Relaxed point defects in Ba3In2O5Cl2 (I4/mmm)

Each is one defect in a periodic cell, named by the atoms that it adds and removes. Nearby atoms may have rearranged, and its site needn't be the most stable one. Unless it was free, the lattice is the bulk crystal's, which may come from another functional.

Ba in place of one Cl atom (Ba16Cl9In10O25, charge +2, atomic moments summing to 0.6 μB), relaxed in r2SCAN:
60
Lattice="4.2549 8.5098 0 8.5098 -4.2549 0 -2.1275 -2.1275 -12.5596" pbc="T T T"
Ba 6.413 2.078 -12.557
O 3.967 -4.128 -12.548
Ba 6.331 -2.174 -12.516
O 4.298 -0.041 -12.505
Ba 2.226 2.174 -12.537
In 8.467 -0.08 -10.604
In 0.037 0.062 -10.566
In 4.177 -4.218 -10.528
O 8.436 2.102 -10.451
In 4.325 4.228 -10.53
O 6.362 -4.196 -10.448
O 0.066 -2.1 -10.408
In 4.261 -0.018 -10.437
O 2.134 4.175 -10.439
O 4.255 -2.14 -10.069
O 2.13 0.01 -10.125
O 6.394 -0.029 -10.134
O 4.264 2.124 -10.149
O 8.502 -2.133 -10.01
O 6.376 4.245 -9.953
Ba 10.622 2.117 -9.112
Ba 2.116 -2.105 -8.465
Ba 6.379 -2.134 -8.456
Ba 2.141 2.119 -8.485
Ba 6.383 2.087 -8.475
Cl 4.254 -0.007 -7.365
Cl 8.688 0.148 -7.295
Cl 8.722 4.012 -7.263
Cl 4.06 4.433 -7.287
Cl -0.246 -0.247 -7.226
Ba 10.605 2.014 -5.845
Cl 6.365 -2.24 -5.165
Cl 2.037 -2.106 -5.16
Cl 6.459 2.13 -5.218
Cl 2.097 2.163 -5.202
Ba 4.244 0.029 -4.104
Ba 8.354 -0.118 -3.958
Ba 0.058 0.086 -3.894
Ba 4.391 4.167 -3.941
Ba 8.432 4.316 -3.925
O 2.126 4.232 -2.673
O 4.212 -2.076 -2.48
O 8.462 2.089 -2.467
O 6.323 -0.018 -2.352
O 4.295 2.119 -2.353
O 2.112 0.07 -2.275
O 6.401 4.248 -2.259
O 4.304 6.412 -2.262
O 8.476 -2.128 -2.189
In 10.615 2.089 -2.171
O 10.622 4.291 -2.205
In 2.153 2.2 -2.069
In 6.303 -2.105 -2.021
In 6.393 2.098 -2.011
In 6.414 6.412 -2.047
Ba 12.722 4.219 -0.192
O 10.535 1.911 -0.102
Ba 4.211 0.064 -0.031
O 2.256 2.428 -0.033
O 6.558 6.366 -0.004

In in place of one O atom (Ba15Cl10In11O24, charge +1), loosely relaxed in r2SCAN:
60
Lattice="4.2549 8.5098 0 8.5098 -4.2549 0 -2.1275 -2.1275 -12.5596" pbc="T T T"
In 7.924 -0.532 -11.808
In 4.263 0.03 -10.618
In 0.037 0.059 -10.649
In 4.301 -4.217 -10.467
O 8.656 -2.069 -10.51
O 6.379 0.111 -10.454
In 4.32 4.367 -10.477
O 4.271 -2.11 -10.373
O 4.259 2.186 -10.365
O 6.457 -4.116 -10.316
O 0.145 -2.012 -10.267
O 2.171 0.081 -10.297
O 6.415 4.233 -10.295
In 9.282 0.803 -10.15
O 2.565 4.521 -9.399
O 8.715 2.567 -9.342
Ba 6.485 -2.005 -8.701
Ba 2.193 -2.034 -8.56
Ba 2.272 2.161 -8.505
Ba 6.372 2.204 -8.443
Ba 10.95 2.485 -8.072
Cl 4.335 -0.013 -7.47
Cl 8.544 0.014 -7.471
Cl 0.172 0.278 -7.337
Cl 4.307 -3.91 -7.248
Cl 4.507 4.327 -7.206
Cl 2.11 2.047 -5.155
Cl 6.297 2.024 -5.17
Cl 6.312 -2.211 -5.113
Cl 2.029 -2.124 -5.094
Cl 10.567 2.065 -5.08
Ba 8.429 -0.115 -4.208
Ba -0.119 -0.09 -4.104
Ba 4.184 -0.098 -4.105
Ba 4.194 4.216 -4.09
Ba 8.393 4.168 -4.111
O 8.373 1.969 -2.592
O 2.022 4.153 -2.557
O 2.015 -0.053 -2.41
O 4.223 2.04 -2.431
O 10.502 4.098 -2.384
O 8.397 -2.254 -2.345
O 4.118 -2.214 -2.292
O 6.267 -0.171 -2.305
O 6.289 4.206 -2.311
In 6.328 2.026 -2.194
In 2.092 2.087 -2.236
O 4.108 6.329 -2.238
In 6.218 -2.317 -2.14
In 6.252 6.335 -2.113
In 10.443 1.973 -1.998
Ba 8.05 -0.422 -0.339
Ba 0.143 0.072 -0.318
O 2.14 2.005 -0.163
Ba 4.181 0.027 -0.058
O 6.266 2.058 -0.126
Ba 4.366 4.054 -0.144
O 6.347 -2.461 0.001
Ba 8.257 4.452 -0.036
O 6.215 6.413 -0.002

In in place of one O atom (Ba15Cl10In11O24, charge +3), loosely relaxed in r2SCAN:
60
Lattice="4.2549 8.5098 0 8.5098 -4.2549 0 -2.1275 -2.1275 -12.5596" pbc="T T T"
O 4.594 -4.353 -12.487
In 3.813 -4.014 -10.597
In 0.312 0.138 -10.574
In 6.275 -5.052 -10.491
In 4.318 0.072 -10.515
In 8.568 0.074 -10.525
In 4.059 4.323 -10.539
O 4.387 -2.07 -10.168
O 8.484 -2.095 -10.206
O -0.423 -1.965 -10.2
O 6.47 0.145 -10.247
O 4.226 2.192 -10.197
O 2.252 -0.076 -10.057
O 8.717 2.355 -10.12
O 6.117 4.495 -10.131
O 2.055 4.329 -9.884
Ba 6.357 2.187 -8.485
Ba 6.396 -2.03 -8.448
Ba 2.155 2.138 -8.407
Ba 2.126 -2.051 -8.33
Ba 10.597 1.836 -7.876
Cl -0.091 -0.019 -7.419
Cl 4.308 0.05 -7.375
Cl 8.551 4.281 -7.411
Cl 8.381 -0.038 -7.262
Cl 4.346 4.222 -7.268
Cl 2.175 -2.128 -5.114
Cl 6.361 -2.137 -5.15
Cl 2.151 2.144 -5.144
Cl 6.426 2.118 -5.106
Cl 10.621 2.08 -4.936
Ba 0.019 0.016 -4.232
Ba 4.289 -0.005 -4.121
Ba 4.293 4.223 -4.088
Ba 8.528 4.26 -4.083
Ba 8.478 -0.044 -4.048
O 8.522 -2.199 -2.433
O 2.162 -0.016 -2.399
O 10.664 4.241 -2.382
O 4.278 6.375 -2.421
O 6.373 -0.028 -2.269
O 4.26 2.109 -2.317
O 8.512 2.118 -2.266
O 2.135 4.246 -2.304
O 6.408 4.242 -2.343
O 4.295 -2.139 -2.191
In 6.425 6.357 -2.158
In 2.121 2.14 -2.139
In 6.392 2.107 -2.106
In 10.634 2.107 -2.128
In 6.418 -2.149 -2.039
Ba 4.297 8.331 -0.616
Ba 4.175 0.101 -0.303
Ba 8.428 4.174 -0.159
Ba 4.323 4.294 -0.226
Ba 8.554 0.117 -0.093
O 6.24 6.391 -0.054
O 2.092 2.041 -0.037
O 6.37 2.182 -0.022
O 10.775 2.17 -0.033

In in place of one O atom (Ba15Cl10In11O24, charge +5), loosely relaxed in r2SCAN:
60
Lattice="4.2549 8.5098 0 8.5098 -4.2549 0 -2.1275 -2.1275 -12.5596" pbc="T T T"
O 4.593 -4.635 -12.433
O -0.32 0.442 -12.428
In 6.384 -4.189 -11.363
In 4.406 0.153 -10.557
In 3.687 -4.495 -10.454
In 8.497 -0.024 -10.51
In 4.115 4.05 -10.55
O -0.918 -1.272 -10.351
In 0.565 0.204 -10.44
O 5.111 -2.962 -10.294
O 2.444 -0.543 -10.321
O 6.064 4.767 -10.317
O 6.389 -0.141 -10.059
O 2.113 4.357 -10.117
O 8.381 2.085 -9.962
O 8.619 -2.123 -9.939
O 4.252 2.102 -9.892
Ba 10.548 2.088 -8.283
Ba 2.162 -2.138 -8.202
Ba 6.472 -2.118 -8.225
Ba 6.322 1.987 -8.206
Ba 2.191 2.225 -8.203
Cl 0.078 -0.041 -7.441
Cl 8.441 4.23 -7.419
Cl 4.292 4.342 -7.391
Cl 4.235 -0.093 -7.318
Cl 8.523 -0.014 -7.274
Cl 10.649 2.16 -5.107
Cl 2.163 -2.071 -5.024
Cl 6.364 -2.089 -5.045
Cl 2.165 2.109 -5.041
Cl 6.327 2.095 -5.026
Ba 4.235 4.271 -4.155
Ba 8.524 4.274 -4.17
Ba 0.013 0.042 -4.121
Ba 8.505 -0.002 -4.123
Ba 4.256 0.007 -3.999
O 8.516 -2.096 -2.393
O 8.493 2.188 -2.397
O 2.127 4.293 -2.387
O 6.382 4.269 -2.444
O 10.641 4.256 -2.39
O 4.277 6.362 -2.379
In 10.647 2.152 -2.255
O 6.363 0.013 -2.155
In 6.325 2.169 -2.164
In 6.43 6.371 -2.153
O 4.324 -2.126 -2.15
O 2.147 0.015 -2.135
O 4.185 2.153 -2.137
In 6.463 -2.147 -2.035
In 2.054 2.171 -2.023
Ba 8.539 0.484 -0.412
Ba 8.498 4.226 -0.391
Ba 4.257 4.302 -0.375
Ba 4.23 8.048 -0.323
Ba 4.259 -0.001 -0.236
O 10.627 2.137 -0.055
O 6.517 2.315 -0.049
O 6.268 6.197 -0.042

In in place of one O atom (Ba15Cl10In11O24, charge -1), loosely relaxed in r2SCAN:
60
Lattice="4.2549 8.5098 0 8.5098 -4.2549 0 -2.1275 -2.1275 -12.5596" pbc="T T T"
O 0.818 0.136 -12.554
Ba 2.251 2.194 -12.553
O 3.39 -4.35 -12.537
In 6.367 -4.268 -11.36
In 3.972 -4.263 -10.481
In 0.258 0.038 -10.492
In 4.196 0.022 -10.473
In 8.513 0.005 -10.479
In 4.319 4.249 -10.481
O 6.334 -0.02 -10.339
O 2.183 4.286 -10.33
O 0.064 -2.195 -10.164
O 4.26 2.136 -10.222
O 4.187 -2.039 -10.144
O 8.55 -1.999 -10.024
O 8.472 2.013 -10.047
O 2.193 0.075 -9.842
O 6.305 4.203 -9.805
Ba 6.364 -2.122 -8.495
Ba 10.659 2.126 -8.51
Ba 2.122 -2.112 -8.36
Ba 6.383 2.058 -8.411
Ba 2.133 2.205 -8.41
Cl -0.044 -0.001 -7.254
Cl 4.293 0.006 -7.301
Cl 8.523 0.023 -7.288
Cl 4.213 4.269 -7.285
Cl 8.542 4.23 -7.247
Cl 6.41 -2.107 -5.231
Cl 2.112 2.12 -5.185
Cl 2.112 -2.129 -5.114
Cl 6.403 2.136 -5.131
Cl 10.637 2.118 -5.114
Ba 0.023 0.033 -4.067
Ba 4.264 -0.004 -4.088
Ba 8.475 -0.033 -4.064
Ba 4.215 4.231 -4.07
Ba 8.568 4.283 -4.072
O 4.318 -2.107 -2.566
O 4.208 2.103 -2.561
O 8.508 -2.128 -2.509
O 2.063 4.271 -2.373
O 6.389 4.255 -2.393
O 8.474 2.174 -2.331
O 10.707 4.234 -2.337
O 4.299 6.333 -2.342
O 2.107 -0.004 -2.231
O 6.41 0.006 -2.228
In 10.64 2.122 -2.172
In 6.498 6.356 -2.153
In 6.282 2.156 -2.146
In 2.06 2.162 -1.863
In 6.454 -2.157 -1.828
Ba 4.249 0.023 -0.188
Ba 8.455 0.579 -0.202
Ba 4.317 7.922 -0.215
O 10.649 2.107 -0.053
O 6.271 2.202 -0.036
Ba 8.397 4.19 -0.004
O 6.494 6.307 -0.042

In in place of one O atom (Ba15Cl10In11O24, charge -3), loosely relaxed in r2SCAN:
60
Lattice="4.2549 8.5098 0 8.5098 -4.2549 0 -2.1275 -2.1275 -12.5596" pbc="T T T"
Ba 2.184 -1.978 -12.545
In 7.194 0.023 -12.545
Ba 2.161 6.332 -12.546
In 4.476 0.01 -10.666
In 4.248 -4.34 -10.434
O 4.337 -2.203 -10.408
In 0.125 -0.013 -10.434
In 4.191 4.312 -10.431
O 6.433 -4.363 -10.303
In 8.493 0.036 -10.33
O 4.309 2.184 -10.28
O 6.351 4.331 -10.297
O 0.048 -2.104 -10.146
O 2.269 -0.049 -10.096
O 8.583 -2.222 -10.002
O 2.138 4.297 -10.004
O 8.513 2.194 -9.772
O 6.294 -0.02 -9.573
Ba 2.229 -2.11 -8.552
Ba 6.417 -2.208 -8.473
Ba 2.23 2.078 -8.503
Ba 6.329 2.161 -8.394
Ba 10.686 2.159 -8.41
Cl 8.605 -0.059 -7.296
Cl 0.081 -0.041 -7.32
Cl 4.31 4.32 -7.329
Cl 8.519 4.319 -7.32
Cl 4.203 -0.068 -7.214
Cl 6.406 -2.065 -5.278
Cl 2.216 2.106 -5.259
Cl 6.333 2.098 -5.297
Cl 2.137 -2.086 -5.239
Cl 10.712 2.103 -5.248
Ba 0.052 0.045 -4.152
Ba 8.446 4.319 -4.184
Ba 8.55 -0.072 -4.09
Ba 4.322 4.226 -4.064
Ba 4.348 0.018 -4.02
O 8.419 2.139 -2.99
O 10.628 4.343 -2.824
O 4.388 2.102 -2.474
O 2.196 4.178 -2.495
O 4.248 6.436 -2.535
O 2.169 0.026 -2.432
O 8.558 -2.224 -2.27
O 4.219 -2.055 -2.291
O 6.405 4.32 -2.281
O 6.465 -0.066 -2.176
In 10.595 2.217 -2.219
In 6.373 -2.2 -2.141
In 2.245 2.112 -2.134
In 6.312 6.45 -2.141
In 6.591 2.141 -1.915
Ba 4.194 4.284 -0.065
O 6.352 -2.419 -0.01
Ba 8.432 -0.736 -0.004
O 2.235 2.047 -0.003
O 5.756 2.258 -0.008
Ba 8.234 4.945 -0.014
O 6.066 6.496 -0.005

In in place of one O atom (Ba15Cl10In11O24, charge +2, atomic moments summing to 0.7 μB), relaxed in r2SCAN:
60
Lattice="4.2549 8.5098 0 8.5098 -4.2549 0 -2.1275 -2.1275 -12.5596" pbc="T T T"
O 4.208 -4.55 -12.554
O 4.107 4.266 -12.554
In 7.95 -0.475 -12.018
In 4.327 0.034 -10.582
In 0.054 0.106 -10.598
In 4.274 -4.236 -10.461
O 8.64 -1.925 -10.487
In 4.301 4.356 -10.473
O 6.54 0.106 -10.424
O 6.449 -4.122 -10.299
O 4.299 -2.093 -10.34
O 0.09 -2.012 -10.258
O 2.178 0.108 -10.304
O 4.341 2.161 -10.295
O 6.403 4.297 -10.267
In 8.89 0.358 -9.808
O 2.394 4.408 -9.66
O 8.646 2.372 -9.624
Ba 6.417 -2.074 -8.63
Ba 2.18 -2.029 -8.557
Ba 2.338 2.111 -8.46
Ba 6.357 2.274 -8.417
Ba 10.897 2.413 -8.269
Cl 4.375 -0.022 -7.464
Cl 0.127 0.243 -7.41
Cl 8.534 4.466 -7.36
Cl 8.506 -0.038 -7.345
Cl 4.394 4.355 -7.295
Cl 6.305 -2.192 -5.151
Cl 6.307 2.046 -5.166
Cl 2.121 2.059 -5.152
Cl 2.051 -2.107 -5.135
Cl 10.588 2.082 -5.131
Ba 4.198 -0.069 -4.073
Ba 8.428 -0.114 -4.138
Ba -0.079 -0.046 -4.097
Ba 4.221 4.213 -4.105
Ba 8.395 4.208 -4.141
O 8.408 2.016 -2.584
O 2.06 4.174 -2.523
O 2.04 -0.028 -2.354
O 4.24 2.067 -2.356
O 10.512 4.139 -2.428
O 4.138 -2.189 -2.297
O 8.412 -2.231 -2.307
O 6.295 -0.138 -2.288
O 6.308 4.226 -2.306
O 4.137 6.348 -2.278
In 10.505 2.029 -2.208
In 2.095 2.1 -2.179
In 6.36 2.051 -2.165
In 6.24 -2.29 -2.138
In 6.269 6.363 -2.111
Ba 8.048 -0.44 -0.268
Ba 0.132 0.052 -0.144
Ba 4.178 0.055 -0.055
O 2.12 2.079 -0.1
O 6.376 2.086 -0.086
Ba 4.408 4.055 -0.148
Ba 8.274 4.492 -0.059

In in place of one O atom (Ba15Cl10In11O24, charge +4, atomic moments summing to 0.7 μB), loosely relaxed in r2SCAN:
60
Lattice="4.2549 8.5098 0 8.5098 -4.2549 0 -2.1275 -2.1275 -12.5596" pbc="T T T"
O 4.264 0.085 -12.556
O 4.753 -4.325 -12.407
O -0.452 -0.128 -12.438
In 6.346 -4.985 -10.921
In 3.838 -4 -10.504
In 4.355 0.098 -10.494
In 8.595 0.086 -10.536
In 0.389 0.156 -10.508
In 4.068 4.329 -10.55
O 6.518 0.217 -10.258
O 4.516 -2.071 -10.216
O 8.46 -2.107 -10.216
O -0.457 -1.863 -10.207
O 4.256 2.216 -10.16
O 8.82 2.464 -10.174
O 6.116 4.593 -10.169
O 2.312 -0.086 -10.031
O 2.068 4.346 -9.917
Ba 6.437 -2.003 -8.392
Ba 2.178 2.176 -8.366
Ba 6.358 2.232 -8.449
Ba 2.145 -2.024 -8.264
Ba 10.605 2.019 -8.024
Cl -0.063 0.036 -7.464
Cl 8.542 4.334 -7.457
Cl 4.335 0.072 -7.379
Cl 8.434 0.043 -7.314
Cl 4.317 4.303 -7.31
Cl 2.189 -2.157 -5.071
Cl 6.323 -2.153 -5.138
Cl 2.148 2.099 -5.138
Cl 6.388 2.095 -5.081
Cl 10.599 2.05 -4.992
Ba 0.001 -0.019 -4.264
Ba 8.459 -0.079 -4.055
Ba 4.277 -0.004 -4.084
Ba 4.245 4.165 -4.077
Ba 8.527 4.209 -4.069
O 8.502 -2.273 -2.503
O 4.265 6.306 -2.468
O 2.174 -0.052 -2.353
O 10.645 4.201 -2.377
O 8.489 2.09 -2.259
O 2.104 4.194 -2.271
O 6.389 4.21 -2.348
O 6.34 -0.054 -2.235
O 4.194 2.086 -2.156
In 10.598 2.051 -2.161
In 6.442 6.314 -2.181
O 4.325 -2.18 -2.093
In 6.365 2.083 -2.088
In 6.453 -2.18 -2.009
In 2.046 2.102 -2.043
Ba 4.253 8.161 -0.711
Ba 4.183 0.014 -0.303
Ba 8.416 4.169 -0.176
Ba 4.352 4.297 -0.245
Ba 8.544 0.221 -0.062
O 6.223 6.355 -0.06
O 10.778 2.128 -0.043

In in place of one O atom (Ba15Cl10In11O24, charge -2, atomic moments summing to 0.5 μB), loosely relaxed in r2SCAN:
60
Lattice="4.2549 8.5098 0 8.5098 -4.2549 0 -2.1275 -2.1275 -12.5596" pbc="T T T"
Ba 2.175 -2.013 -12.549
In 7.185 0.027 -12.548
Ba 2.16 6.336 -12.538
In 4.454 -0.001 -10.653
In 4.246 -4.332 -10.439
O 4.333 -2.216 -10.379
In 0.124 -0.01 -10.439
In 4.201 4.32 -10.43
O 6.432 -4.357 -10.305
In 8.513 0.026 -10.303
O 4.299 2.188 -10.311
O 6.348 4.333 -10.291
O 0.046 -2.094 -10.144
O 2.268 -0.049 -10.108
O 8.587 -2.231 -9.99
O 2.154 4.312 -10.012
O 8.507 2.205 -9.802
O 6.268 -0.02 -9.601
Ba 6.417 -2.191 -8.457
Ba 2.224 -2.101 -8.532
Ba 2.233 2.079 -8.494
Ba 6.328 2.149 -8.396
Ba 10.674 2.162 -8.403
Cl 4.305 4.328 -7.36
Cl 8.516 4.316 -7.351
Cl 0.075 -0.038 -7.343
Cl 8.603 -0.05 -7.338
Cl 4.201 -0.062 -7.23
Cl 6.337 2.105 -5.297
Cl 2.145 -2.087 -5.196
Cl 6.407 -2.069 -5.235
Cl 2.207 2.105 -5.231
Cl 10.701 2.102 -5.217
Ba 0.038 0.039 -4.154
Ba 8.449 4.3 -4.18
Ba 8.552 -0.056 -4.111
Ba 4.328 4.224 -4.076
Ba 4.346 0.028 -4.038
O 8.394 2.132 -2.967
O 10.62 4.348 -2.785
O 4.387 2.101 -2.459
O 2.201 4.165 -2.522
O 4.263 6.437 -2.526
O 2.17 0.035 -2.434
O 8.556 -2.221 -2.272
O 4.216 -2.057 -2.293
O 6.464 -0.08 -2.204
In 10.613 2.198 -2.245
O 6.4 4.323 -2.248
In 6.372 -2.195 -2.135
In 2.242 2.114 -2.132
In 6.321 6.457 -2.14
In 6.576 2.128 -1.928
Ba 4.236 4.273 -0.064
O 6.351 -2.401 -0.009
Ba 8.426 -0.746 -0.008
O 2.244 2.058 -0.004
O 5.777 2.211 -0.009
Ba 8.243 4.952 -0.012
O 6.1 6.528 -0.004

In in place of one Cl atom (Ba15Cl9In11O25, charge +2), loosely relaxed in r2SCAN:
60
Lattice="4.2549 8.5098 0 8.5098 -4.2549 0 -2.1275 -2.1275 -12.5596" pbc="T T T"
O 8.353 -0.277 -12.55
Ba 6.32 -2.172 -12.514
O 4.293 -0.013 -12.502
Ba 6.395 2.087 -12.525
Ba 2.226 2.158 -12.511
In 4.182 -4.222 -10.522
O 6.367 -4.216 -10.464
In 8.477 -0.068 -10.51
In 0.046 0.074 -10.533
In 4.319 4.233 -10.517
O 0.044 -2.096 -10.436
In 4.265 -0.011 -10.419
O 8.449 2.11 -10.413
O 2.14 4.209 -10.408
O 4.257 -2.139 -10.084
O 2.135 0.015 -10.099
O 6.389 -0.023 -10.068
O 4.269 2.131 -10.121
O 8.512 -2.134 -9.921
O 6.372 4.258 -9.938
Ba 10.634 2.146 -9.045
Ba 6.361 -2.159 -8.424
Ba 2.112 -2.099 -8.437
Ba 2.164 2.143 -8.439
Ba 6.403 2.098 -8.442
Cl 4.255 -0.008 -7.339
Cl 8.762 3.999 -7.259
Cl -0.266 -0.276 -7.202
Cl 8.794 0.271 -7.227
Cl 3.985 4.529 -7.228
In 10.675 2.076 -5.814
Cl 6.408 2.127 -5.176
Cl 6.402 -2.191 -5.126
Cl 2.072 -2.108 -5.122
Cl 2.102 2.125 -5.136
Ba 4.247 0.023 -4.073
Ba 8.408 -0.072 -3.991
Ba 4.357 4.191 -3.98
Ba 8.465 4.288 -3.999
Ba 0.056 0.059 -3.905
O 2.133 4.284 -2.613
O 4.235 -2.106 -2.484
O 8.519 2.124 -2.441
O 6.371 -0.002 -2.328
O 4.284 2.117 -2.34
O 6.392 4.242 -2.303
O 10.643 4.224 -2.273
O 4.262 6.398 -2.269
O 8.49 -2.127 -2.178
O 2.107 0.047 -2.195
In 2.162 2.209 -2.056
In 6.414 6.384 -2.052
In 6.321 -2.125 -2.042
In 6.408 2.111 -2.02
In 10.621 2.078 -2.022
Ba 0.032 0.018 -0.124
O 6.081 -2.032 0.001
Ba 4.224 0.053 -0.043
O 2.269 2.432 -0.012
O 6.588 6.283 -0.002

In in place of one Cl atom (Ba15Cl9In11O25, charge +1, atomic moments summing to 0.5 μB), loosely relaxed in r2SCAN:
60
Lattice="4.2549 8.5098 0 8.5098 -4.2549 0 -2.1275 -2.1275 -12.5596" pbc="T T T"
O 4.016 -4.093 -12.543
Ba 6.348 -2.153 -12.53
O 4.247 -0.037 -12.524
Ba 6.414 2.086 -12.524
Ba 2.193 2.168 -12.54
O 4.496 4.135 -12.538
In 4.206 -4.229 -10.502
In 8.47 -0.079 -10.527
In 0.025 0.029 -10.522
In 4.311 4.214 -10.494
O 6.367 -4.249 -10.391
O 0.023 -2.126 -10.378
In 4.243 -0.017 -10.445
O 8.47 2.1 -10.418
O 2.132 4.197 -10.412
O 6.371 -0.024 -10.167
O 4.253 -2.136 -10.091
O 2.119 -0.02 -10.091
O 4.248 2.108 -10.135
O 8.503 -2.157 -10.007
O 6.388 4.243 -9.994
Ba 10.607 2.073 -8.915
Ba 6.369 -2.158 -8.452
Ba 2.138 2.117 -8.459
Ba 6.391 2.089 -8.467
Ba 2.115 -2.132 -8.437
Cl 8.566 0.04 -7.399
Cl 4.154 4.335 -7.359
Cl 4.258 -0.017 -7.336
Cl 8.658 4.098 -7.283
Cl -0.235 -0.231 -7.174
In 10.733 2.29 -5.686
Cl 2.111 2.128 -5.153
Cl 6.428 2.139 -5.179
Cl 6.406 -2.201 -5.1
Cl 2.055 -2.078 -5.104
Ba 4.259 0.028 -4.068
Ba 8.444 -0.032 -4.037
Ba 4.337 4.218 -4.004
Ba 8.466 4.314 -3.96
Ba 0.066 0.084 -3.836
O 2.14 4.28 -2.585
O 4.239 -2.085 -2.462
O 6.387 0.012 -2.388
O 4.282 2.133 -2.38
O 8.505 2.141 -2.413
O 6.38 4.254 -2.322
O 8.507 -2.087 -2.189
O 2.133 0.055 -2.178
O 10.646 4.287 -2.164
O 4.294 6.412 -2.198
In 10.633 2.115 -2.091
In 6.339 -2.086 -2.029
In 6.397 2.12 -2.037
In 2.166 2.208 -2.042
In 6.421 6.393 -2.023
Ba 12.744 4.246 -0.064
Ba 4.215 0.038 -0.004
O 10.521 1.896 -0.029
O 2.277 2.408 0

In in place of one Cl atom (Ba15Cl9In11O25, charge -1, atomic moments summing to 0.4 μB), relaxed in r2SCAN:
60
Lattice="4.2549 8.5098 0 8.5098 -4.2549 0 -2.1275 -2.1275 -12.5596" pbc="T T T"
O 4.208 -4.043 -12.524
Ba 2.135 -2.094 -12.471
O -0.056 -0.177 -12.526
O 4.358 -0.083 -12.532
O 4.584 4.292 -12.524
In 8.485 -0.018 -10.607
In 4.242 -4.215 -10.475
In -0.006 -0.019 -10.481
In 4.262 -0.003 -10.473
In 4.305 4.238 -10.491
O 8.506 2.123 -10.367
O 2.132 4.225 -10.415
O 8.51 -2.136 -10.279
O 6.37 -4.224 -10.203
O 0.033 -2.148 -10.159
O 2.125 0.001 -10.228
O 6.394 -0.004 -10.176
O 4.265 2.119 -10.187
O 4.237 -2.101 -10.09
O 6.411 4.255 -10.075
Ba 10.613 2.101 -8.682
Ba 2.116 2.137 -8.552
Ba 6.387 -2.122 -8.491
Ba 6.409 2.113 -8.506
Ba 2.117 -2.125 -8.447
Cl 0.014 0.025 -7.434
Cl 4.243 0.02 -7.38
Cl 8.507 -0.017 -7.446
Cl 4.244 4.219 -7.448
Cl 8.483 4.27 -7.411
In 10.667 2.124 -5.343
Cl 2.015 -2.129 -5.17
Cl 6.389 -2.113 -5.204
Cl 2.128 2.096 -5.195
Cl 6.405 2.129 -5.218
Ba 4.249 0.001 -4.099
Ba 8.508 -0.06 -4.003
Ba -0.008 0.061 -3.956
Ba 8.465 4.309 -4.013
Ba 4.289 4.171 -3.935
O 4.242 -2.1 -2.471
O 2.136 0.005 -2.416
O 6.367 -0.006 -2.429
O 8.428 2.115 -2.416
O 8.493 -2.125 -2.324
O 4.276 2.089 -2.302
In 10.637 2.129 -2.297
O 6.38 4.256 -2.265
O 2.16 4.14 -2.189
O 10.615 4.359 -2.132
O 4.348 6.41 -2.077
In 6.345 -2.066 -2.027
In 2.13 2.067 -2.022
In 6.374 2.105 -2.039
In 6.438 6.401 -2.013
Ba 8.553 0.008 -0.053
O 10.524 2.069 -0.13
Ba 8.546 4.194 -0.061
Ba 12.677 4.231 -0.068
Ba 4.193 4.324 -0.065
